Relaxed structures: P21/c Co2Al9(001) on Pm-3m NdHg(100)

2 cells of Co2Al9(001) on 5 of NdHg(100), with [1-10] along [012]; the film is strained by −1.9% and −3.3% in the plane and +1.8% along its normal. The learned potential PET-MAD placed the film on the substrate, for up to three pairs of terminations. DFT then relaxed up to 6 Å on each side of the interface, with the rest of the substrate held and the rest of the film rigid, and the same atoms of each slab alone.

The interface (54 Al, 12 Co, 20 Hg and 20 Nd atoms), relaxed in r2SCAN+rVV10:
106
Lattice="3.8 7.6001 0 -7.6001 3.8 0 0 0 40.32" pbc="T T F"
Hg -1.893 1.891 6.539
Hg -5.693 5.691 6.539
Hg -1.893 5.691 6.539
Hg 1.908 5.691 6.539
Hg -1.893 9.492 6.539
Nd -3.794 3.793 8.38
Nd 0.006 3.793 8.38
Nd -3.794 7.593 8.38
Nd 0.006 7.593 8.38
Nd -3.794 11.393 8.38
Hg -1.891 1.903 10.37
Hg -5.691 5.702 10.37
Hg -1.891 5.703 10.37
Hg 1.909 5.702 10.37
Hg -1.891 9.503 10.37
Nd 0 0 12.397
Nd -3.8 3.8 12.397
Nd 0 3.8 12.397
Nd -3.8 7.6 12.397
Nd 0 7.6 12.397
Hg -1.9 1.9 14.297
Hg -5.7 5.7 14.297
Hg -1.9 5.7 14.297
Hg 1.9 5.7 14.297
Hg -1.9 9.5 14.297
Nd -3.704 3.811 16.125
Nd -3.8 7.601 16.11
Nd -0.036 7.683 16.138
Nd 0.046 3.736 16.192
Nd 3.701 7.528 16.213
Hg -5.844 5.468 18.002
Hg -1.688 5.654 18.006
Hg -1.772 9.708 18.041
Hg 1.599 5.924 18.17
Hg -2.012 1.723 18.321
Nd -3.915 7.691 19.368
Nd -3.652 4.002 19.887
Nd 0.058 3.56 19.985
Nd -0.262 7.591 20.156
Nd -3.818 11.287 20.171
Co -2.076 2.286 21.543
Co -3.886 7.884 21.829
Al 1.732 5.256 21.927
Al -4.992 5.918 22.083
Al -4.276 2.452 22.469
Al -1.601 4.355 22.58
Al 1.584 7.76 22.6
Al -0.033 1.76 22.733
Al -1.875 7.371 22.764
Al -3.502 9.976 22.8
Co -5.814 4.091 23.291
Co -0.068 6.012 23.269
Al -1.969 2.216 24.422
Al -3.923 7.79 24.354
Al 0.122 4 24.629
Al -3.827 4.12 24.65
Al 1.869 5.959 24.699
Al -0.001 7.83 24.737
Al -5.72 5.842 24.798
Al -1.85 9.709 24.818
Al 0.029 0.186 25.09
Al -1.785 5.867 25.089
Co -3.676 2.112 26.134
Co -5.6 7.776 26.118
Al -2.015 3.662 26.742
Al -3.937 6.197 26.694
Al 1.714 8.074 26.742
Al -3.914 9.327 26.716
Al 0.407 2.463 27.002
Al -5.21 3.78 26.974
Al 0.464 5.635 26.958
Al -1.46 8.146 27.002
Co -7.481 3.991 27.598
Co -1.781 5.891 27.598
Al -3.714 2.044 28.65
Al -5.614 7.744 28.65
Al -1.093 1.593 29.005
Al -0.707 4.212 28.998
Al -3.38 4.691 28.954
Al 2.32 6.591 28.954
Al -2.993 7.293 29.005
Al -2.607 9.912 28.998
Al -6.061 4.983 29.403
Al -0.36 6.883 29.403
Co -2.295 3.036 30.355
Co -4.195 8.736 30.355
Al -4.557 3.277 31.047
Al 1.143 5.177 31.047
Al -4.54 6.487 31.059
Al 1.16 8.387 31.059
Al -0.074 2.759 31.238
Al -2.069 5.272 31.206
Al -1.974 8.459 31.238
Al -3.969 10.972 31.206
Co -6.109 4.903 31.996
Co -0.409 6.803 31.996
Al -2.319 2.987 32.787
Al -4.219 8.687 32.787
Al -0.362 4.811 33.309
Al -4.099 4.92 33.263
Al 1.601 6.82 33.263
Al -2.262 10.511 33.309
Al -0.455 1.126 33.418
Al -2.355 6.826 33.418
Al -6.06 6.864 33.375
Al -0.36 8.764 33.375

The strained slab of P21/c Co2Al9(001) alone (54 Al and 12 Co atoms), relaxed in r2SCAN+rVV10:
66
Lattice="3.8 7.6001 0 -7.6001 3.8 0 0 0 25.6" pbc="T T F"
Co -1.868 2.423 7.138
Al 0.225 3.779 7.05
Al -4.129 2.979 7.188
Al 0.94 7.924 7.222
Al -0.066 1.093 7.405
Al -4.607 5.882 7.362
Al -2.094 4.761 7.56
Al -1.927 7.398 7.712
Al -3.534 9.673 7.785
Co -0.096 6.047 8.301
Co -5.451 7.971 8.302
Co -5.857 3.948 8.392
Al -1.888 2.238 9.431
Al -5.764 5.986 9.638
Al 0.091 4.11 9.736
Al 1.969 6.026 9.677
Al -3.864 4.108 9.751
Al -3.666 7.795 9.774
Al 0.091 7.771 9.847
Al -1.758 9.682 9.804
Al -7.428 3.999 10.219
Al -1.796 5.887 10.177
Co -3.661 2.089 11.207
Co -5.58 7.82 11.19
Al -2.004 3.679 11.764
Al -4.019 6.124 11.828
Al 1.801 8.126 11.77
Al -3.941 9.386 11.865
Al 0.441 2.446 11.986
Al 0.501 5.686 12.017
Al -5.208 3.728 12.062
Al -1.461 8.158 12.067
Co -7.461 3.999 12.681
Co -1.761 5.899 12.681
Al -3.694 2.052 13.732
Al -5.594 7.752 13.732
Al -3.36 4.699 14.037
Al 2.341 6.599 14.037
Al -1.073 1.6 14.088
Al -0.687 4.22 14.08
Al -2.973 7.3 14.088
Al -2.587 9.92 14.08
Al -6.04 4.99 14.485
Al -0.34 6.891 14.485
Co -2.275 3.044 15.437
Co -4.175 8.744 15.437
Al -4.537 3.285 16.129
Al 1.163 5.185 16.129
Al -4.52 6.495 16.142
Al 1.18 8.395 16.142
Al -0.054 2.767 16.32
Al -2.049 5.28 16.288
Al -1.954 8.467 16.32
Al -3.949 10.98 16.288
Co -6.088 4.911 17.079
Co -0.388 6.811 17.079
Al -2.298 2.995 17.869
Al -4.199 8.695 17.869
Al -4.079 4.927 18.346
Al 1.621 6.827 18.346
Al -0.342 4.819 18.392
Al -2.241 10.518 18.392
Al -0.434 1.134 18.5
Al -2.334 6.834 18.5
Al -6.04 6.872 18.457
Al -0.34 8.772 18.457

The interface (54 Al, 12 Co, 20 Hg and 20 Nd atoms), relaxed in r2SCAN+rVV10:
106
Lattice="3.8 7.6001 0 -7.6001 3.8 0 0 0 40.96" pbc="T T F"
Hg -1.893 1.891 6.651
Hg -5.693 5.691 6.651
Hg -1.893 5.691 6.651
Hg 1.908 5.691 6.651
Hg -1.893 9.492 6.651
Nd -3.794 3.793 8.492
Nd 0.006 3.793 8.492
Nd -3.794 7.593 8.492
Nd 0.006 7.593 8.492
Nd -3.794 11.393 8.492
Hg -1.891 1.903 10.482
Hg -5.691 5.702 10.482
Hg -1.891 5.703 10.482
Hg 1.909 5.702 10.482
Hg -1.891 9.503 10.482
Nd 0 0 12.508
Nd -3.8 3.8 12.508
Nd 0 3.8 12.508
Nd -3.8 7.6 12.508
Nd 0 7.6 12.508
Hg -1.9 1.9 14.409
Hg -5.7 5.7 14.409
Hg -1.9 5.7 14.409
Hg 1.9 5.7 14.409
Hg -1.9 9.5 14.409
Nd -0.005 7.599 16.196
Nd -3.806 3.801 16.328
Nd 0.001 3.8 16.324
Nd -3.793 7.599 16.335
Nd 3.794 7.598 16.324
Hg -1.938 1.86 18.129
Hg 1.837 5.72 18.134
Hg -1.862 5.751 18.148
Hg -5.685 5.696 18.195
Hg -1.836 9.473 18.151
Nd 0.013 7.617 20.071
Nd -0.136 3.611 20.182
Nd -3.645 3.949 20.198
Nd -3.981 7.735 20.206
Nd -3.637 11.264 20.161
Al 0.009 5.659 22.512
Al -3.83 1.935 22.623
Al -1.924 7.584 22.554
Al 1.946 7.619 22.595
Al 0.037 1.814 22.727
Al -5.623 3.846 22.671
Al 1.784 3.762 22.788
Al -3.839 5.818 22.76
Al -1.883 3.763 23.155
Al -3.804 9.439 23.16
Co -0.009 7.568 24.054
Co -5.715 5.662 24.326
Al -7.354 4.066 24.846
Al 1.543 5.905 24.774
Al -1.654 5.98 24.761
Al -2.192 1.544 24.91
Al -4.146 4.023 24.859
Al -1.611 9.154 24.913
Al 0.284 3.427 25.035
Al -4.116 7.241 25.042
Co -1.947 3.783 25.666
Co -3.844 9.479 25.667
Al -0.091 7.6 26.608
Al -5.804 5.704 26.726
Al -3.632 2.693 27.089
Al 2.054 4.624 27.093
Al -0.543 4.989 27.067
Al -3.14 5.34 27.065
Al 2.561 7.24 27.061
Al -2.423 10.662 27.066
Al -1.001 2.364 27.42
Al -2.892 8.057 27.416
Co -4.837 4.284 28.486
Co 0.863 6.184 28.486
Al -7.108 4.621 29.055
Al -1.408 6.521 29.055
Al -4.634 6.557 29.052
Al 1.066 8.457 29.052
Al 0.526 4.007 29.386
Al -2.618 4.05 29.35
Al -1.374 9.707 29.386
Al -4.518 9.75 29.35
Co -1.081 2.367 29.927
Co -2.981 8.067 29.927
Al -4.885 4.226 30.963
Al 0.815 6.127 30.963
Al -3.032 6.101 31.258
Al 2.668 8.001 31.258
Al -3.098 2.236 31.353
Al 0.747 2.228 31.386
Al -4.998 7.936 31.353
Al -1.153 7.928 31.386
Al -1.15 4.141 31.673
Al -3.05 9.841 31.673
Co -4.974 5.948 32.726
Co 0.726 7.848 32.726
Al -3.282 4.555 33.529
Al 2.418 6.455 33.529
Al -6.197 4.179 33.572
Al -0.496 6.079 33.572
Al -1.709 1.819 33.754
Al 1.03 3.425 33.839
Al -3.609 7.519 33.754
Al -0.87 9.125 33.839
Co -1.145 3.977 33.993
Co -3.045 9.677 33.993

The strained slab of P21/c Co2Al9(001) alone (54 Al and 12 Co atoms), relaxed in r2SCAN+rVV10:
66
Lattice="3.8 7.6001 0 -7.6001 3.8 0 0 0 25.6" pbc="T T F"
Al -5.742 3.709 7.077
Al -0.042 5.609 7.077
Al -0.098 1.89 7.163
Al -3.692 5.706 7.184
Al -1.998 7.59 7.163
Al 2.008 7.606 7.184
Al -3.845 2.012 7.251
Al 1.855 3.912 7.251
Al -1.889 3.757 7.762
Al -3.789 9.457 7.762
Co -5.708 5.677 8.473
Co -0.008 7.577 8.473
Al -4.181 4.011 9.306
Al -7.349 4.102 9.306
Al 1.519 5.912 9.306
Al -1.649 6.002 9.306
Al -2.17 1.512 9.455
Al 0.316 3.462 9.477
Al -4.07 7.212 9.455
Al -1.584 9.162 9.477
Co -1.942 3.773 10.18
Co -3.842 9.473 10.18
Al -5.776 5.697 11.093
Al -0.076 7.597 11.093
Al -0.523 4.989 11.545
Al -3.13 5.341 11.539
Al 2.57 7.241 11.539
Al -2.423 10.69 11.545
Al -3.634 2.695 11.555
Al 2.066 4.595 11.555
Al -0.97 2.374 11.889
Al -2.87 8.074 11.889
Co -4.817 4.294 12.958
Co 0.883 6.194 12.958
Al -7.088 4.631 13.527
Al -1.388 6.532 13.527
Al -4.614 6.567 13.525
Al 1.086 8.467 13.525
Al -2.598 4.061 13.822
Al -4.498 9.761 13.822
Al 0.546 4.017 13.858
Al -1.354 9.717 13.858
Co -1.061 2.378 14.399
Co -2.961 8.078 14.399
Al -4.865 4.237 15.435
Al 0.835 6.137 15.435
Al -3.012 6.112 15.73
Al 2.688 8.011 15.73
Al -3.078 2.246 15.825
Al -4.978 7.947 15.825
Al 0.767 2.239 15.858
Al -1.133 7.939 15.858
Al -1.13 4.152 16.145
Al -3.03 9.852 16.145
Co -4.954 5.958 17.198
Co 0.746 7.858 17.198
Al -6.177 4.189 18.044
Al -3.262 4.565 18.001
Al -0.476 6.089 18.044
Al 2.438 6.466 18.001
Al -1.689 1.829 18.226
Al -3.589 7.529 18.226
Al 1.05 3.436 18.311
Al -0.85 9.136 18.311
Co -1.125 3.987 18.465
Co -3.025 9.688 18.465

The interface (54 Al, 12 Co, 20 Hg and 20 Nd atoms), relaxed in r2SCAN+rVV10:
106
Lattice="3.8 7.6001 0 -7.6001 3.8 0 0 0 40.32" pbc="T T F"
Nd -3.794 3.793 6.77
Nd 0.006 3.793 6.77
Nd -3.794 7.593 6.77
Nd 0.006 7.593 6.77
Nd -3.794 11.393 6.77
Hg -1.893 1.896 8.584
Hg -5.694 5.696 8.584
Hg -1.893 5.696 8.584
Hg 1.907 5.696 8.584
Hg -1.893 9.496 8.584
Nd -3.8 3.798 10.706
Nd 0 3.798 10.706
Nd -3.8 7.598 10.706
Nd 0 7.598 10.706
Nd -3.8 11.398 10.706
Hg -1.9 1.9 12.677
Hg -5.7 5.7 12.677
Hg -1.9 5.7 12.677
Hg 1.9 5.7 12.677
Hg -1.9 9.5 12.677
Nd 0 0 14.577
Nd -3.8 3.8 14.577
Nd 0 3.8 14.577
Nd -3.8 7.6 14.577
Nd 0 7.6 14.577
Hg -1.917 1.86 16.408
Hg -5.629 5.689 16.388
Hg 1.9 5.653 16.383
Hg -1.904 5.768 16.4
Hg -1.959 9.505 16.392
Nd 0.13 3.683 18.242
Nd -3.71 3.946 18.335
Nd 3.638 7.416 18.391
Nd -0.155 7.724 18.402
Nd -3.787 7.567 19.014
Hg -1.885 1.972 19.947
Hg -5.85 5.399 20.076
Hg -1.585 5.539 20.113
Hg 1.564 5.7 20.117
Hg -1.829 9.804 20.161
Al -3.769 5.648 21.887
Al -5.71 7.516 21.954
Al -1.861 7.616 21.963
Al 1.905 7.593 21.953
Al -3.877 9.5 22.023
Al 0.015 1.919 22.088
Al -0.007 9.469 22.065
Al -1.942 3.797 22.156
Al -5.68 3.749 22.593
Al 0.031 5.618 22.595
Co -3.797 7.542 23.415
Co -1.903 1.841 23.517
Al 3.436 7.75 24.146
Al 0.243 7.856 24.149
Al -2.269 5.9 24.161
Al -5.422 5.977 24.158
Al -3.491 3.427 24.346
Al -0.253 3.399 24.333
Al 2.223 5.294 24.325
Al -2.185 9.091 24.302
Co -5.736 3.752 25.004
Co -0.027 5.656 25.005
Al -1.975 1.874 26.003
Al -3.868 7.568 25.98
Al 0.687 1.521 26.389
Al -1.71 4.585 26.427
Al -4.315 4.957 26.408
Al 1.387 6.852 26.408
Al -1.214 7.226 26.396
Al -3.615 10.277 26.42
Al 0.944 4.24 26.753
Al -0.967 9.947 26.758
Co -2.9 6.168 27.814
Co 2.8 8.068 27.814
Al -0.797 2.741 28.38
Al -5.171 6.505 28.382
Al -2.697 8.441 28.38
Al 0.529 8.405 28.382
Al -6.381 4.035 28.678
Al -3.237 3.991 28.714
Al -0.681 5.935 28.678
Al 2.463 5.891 28.714
Co 0.856 4.252 29.255
Co -1.044 9.952 29.255
Al -2.948 6.111 30.291
Al 2.752 8.011 30.291
Al 0.805 2.285 30.586
Al -1.095 7.985 30.586
Al -3.016 2.213 30.714
Al -1.161 4.12 30.681
Al -4.916 7.913 30.714
Al -3.061 9.82 30.681
Al -4.914 4.126 31
Al 0.786 6.026 31
Co -1.137 2.132 32.053
Co -3.037 7.832 32.053
Al -7.045 4.539 32.857
Al -4.26 6.063 32.9
Al -1.345 6.439 32.857
Al 1.44 7.963 32.9
Al 0.228 3.703 33.082
Al -1.672 9.403 33.082
Al -2.734 3.409 33.167
Al -4.634 9.109 33.167
Co -4.908 3.961 33.321
Co 0.792 5.861 33.321
